Relaxed surfaces of ZrIr (Cmcm)

Miller indices refer to the conventional cell with roughly a = 3.3 Å, b = 9.9 Å, c = 4.4 Å. A slab's termination, or an adsorbate's site, needn't be the most stable one. Unless it was free, the lattice is the bulk crystal's, which may come from another functional.

A (111) slab (12 Ir and 12 Zr atoms), relaxed in r2SCAN:
24
Lattice="5.3485 0 0 -0.9443 5.4141 0 0 0 28.3581" pbc="T T F"
Ir 0.471 4.859 7.47
Zr 1.462 2.234 7.652
Ir 3.988 2.814 8.098
Zr 4.018 0.084 8.205
Zr 0.441 4.62 10.015
Ir 0.408 1.853 10.06
Zr 2.991 2.343 10.57
Ir 3.013 5.161 10.854
Ir -0.527 3.582 12.499
Zr 0.511 0.946 12.659
Zr 2.07 4.031 13.209
Ir 3.053 1.432 13.308
Zr 4.85 2.773 15.149
Ir 3.867 5.372 15.05
Zr 2.005 0.444 15.699
Ir 2.099 3.222 15.859
Ir 3.907 1.643 17.504
Zr 3.929 4.461 17.789
Zr 1.131 2.183 18.343
Ir 1.164 4.95 18.298
Zr 3.846 1.305 20.154
Ir 2.932 3.989 20.26
Zr 0.11 4.569 20.706
Ir 1.1 1.945 20.888

A (110) slab (10 Ir and 10 Zr atoms), relaxed in r2SCAN:
20
Lattice="4.4837 0 0 0 5.3485 0 0 0 29.6127" pbc="T T F"
Ir 3.363 1.228 7.743
Zr 3.363 3.939 8.356
Zr 1.121 1.351 9.077
Ir 1.121 3.88 9.932
Ir 3.363 0.3 10.519
Zr 3.363 2.932 11.347
Zr 1.121 0.419 12.155
Ir 1.121 2.986 13.053
Ir 3.363 4.828 13.525
Zr 3.363 2.055 14.41
Zr 1.121 4.865 15.203
Ir 1.121 2.092 16.087
Ir 3.363 3.934 16.56
Zr 3.363 1.152 17.457
Zr 1.121 3.988 18.266
Ir 1.121 1.271 19.094
Ir 3.363 3.04 19.68
Zr 3.363 0.22 20.536
Zr 1.121 2.981 21.257
Ir 1.121 0.343 21.87
